Relaxed surfaces of CaCu2O2 (I41/amd)

Miller indices refer to the conventional cell with roughly a = 5.3 Å, c = 9.5 Å. A slab's termination, or an adsorbate's site, needn't be the most stable one. Unless it was free, the lattice is the bulk crystal's, which may come from another functional.

A (100) slab (16 Ca, 32 Cu and 32 O atoms), relaxed in r2SCAN+rVV10:
80
Lattice="9.4999 0 0 0 10.3953 0 0 0 25.4153" pbc="T T F"
Cu 6.642 3.763 8.156
Cu 2.857 6.633 8.156
O 8.41 4.074 8.667
Cu 4.75 5.198 8.715
O 1.09 6.321 8.667
Cu 4.75 0 8.803
O 0.979 1.321 8.777
Cu 4.672 2.603 8.757
Ca 1.154 3.803 8.843
Ca 8.346 6.593 8.843
Cu 4.828 7.792 8.757
O 8.521 9.074 8.777
Ca 8.252 1.081 8.876
O 5.982 1.35 8.943
O 3.518 9.046 8.943
Ca 1.247 9.315 8.876
O 3.443 3.935 8.956
O 6.056 6.46 8.956
Cu 2.372 1.35 9.952
Cu 7.128 9.045 9.952
Cu 7.494 3.944 10.345
Cu 2.006 6.451 10.345
O 3.649 1.387 11.286
O 5.851 9.008 11.286
Cu 0 0 11.412
O 8.181 1.276 11.376
Ca 5.915 1.371 11.386
Cu 9.472 2.587 11.391
O 1.287 3.878 11.44
Ca 3.58 3.94 11.401
O 5.912 3.921 11.429
Cu 0 5.198 11.434
O 3.588 6.474 11.429
Ca 5.92 6.456 11.401
O 8.213 6.517 11.44
Cu 0.027 7.808 11.391
Ca 3.585 9.024 11.386
O 1.319 9.119 11.376
Cu 2.346 1.308 12.58
Cu 7.154 9.087 12.58
Cu 7.096 3.889 12.836
Cu 2.404 6.506 12.836
Cu 4.75 0 13.981
O 1.162 1.276 13.987
O 6.037 1.32 13.975
Ca 8.33 1.258 14.014
Cu 4.723 2.611 14.024
Ca 1.165 3.827 14.029
O 3.431 3.921 14.04
Cu 4.75 5.198 14.003
O 6.069 6.474 14.04
Ca 8.335 6.569 14.029
Cu 4.777 7.785 14.024
Ca 1.17 9.137 14.014
O 3.463 9.076 13.975
O 8.338 9.119 13.987
O 8.399 3.81 14.13
O 1.101 6.585 14.13
Cu 2.744 1.254 15.07
Cu 6.756 9.141 15.07
Cu 7.122 3.847 15.464
Cu 2.378 6.548 15.464
O 8.193 1.263 16.459
O 1.232 3.848 16.472
Ca 3.503 4.117 16.539
Ca 5.997 6.278 16.539
O 8.268 6.547 16.472
O 1.307 9.133 16.459
Ca 5.904 1.395 16.572
O 5.728 3.877 16.638
Cu 0 5.198 16.612
O 3.771 6.519 16.638
Ca 3.596 9 16.572
Cu 0 0 16.701
O 3.66 1.124 16.748
Cu 9.422 2.595 16.658
Cu 0.078 7.801 16.658
O 5.84 9.271 16.748
Cu 1.892 1.435 17.259
Cu 7.607 8.96 17.259

A (100) slab (8 Ca, 16 Cu and 16 O atoms), relaxed in r2SCAN+rVV10 with the first 20 atoms held:
40
Lattice="5.1976 0 0 0 9.4999 0 0 0 24.1159" pbc="T T F"
Cu 0 0 10.109
Cu 2.599 0 10.109
O 1.299 1.299 10.109
Ca 1.299 3.562 10.109
O 3.898 3.674 10.109
O 1.299 5.826 10.109
Ca 3.898 5.937 10.109
O 3.898 8.201 10.109
Cu 3.898 2.375 11.408
Cu 1.299 7.125 11.408
O 3.898 1.076 12.708
Ca 1.299 1.187 12.708
O 1.299 3.451 12.708
Cu 0 4.75 12.708
Cu 2.599 4.75 12.708
O 3.898 6.049 12.708
Ca 3.898 8.312 12.708
O 1.299 8.424 12.708
Cu 3.898 2.375 14.007
Cu 1.299 7.125 14.007
O 3.898 1.025 7.557
Ca 1.299 1.195 7.563
Cu 0 4.75 7.582
Cu 2.599 4.75 7.582
Ca 3.898 8.305 7.563
O 1.299 8.475 7.557
O 1.299 3.48 7.745
O 3.898 6.02 7.745
Cu 3.898 2.38 8.748
Cu 1.299 7.12 8.748
O 1.299 1.286 15.238
Ca 1.299 3.567 15.198
Ca 3.898 5.933 15.198
O 3.898 8.213 15.238
Cu 0 0 15.488
Cu 2.599 0 15.488
O 3.898 3.62 15.459
O 1.299 5.879 15.459
Cu 3.898 1.911 16.307
Cu 1.299 7.589 16.307
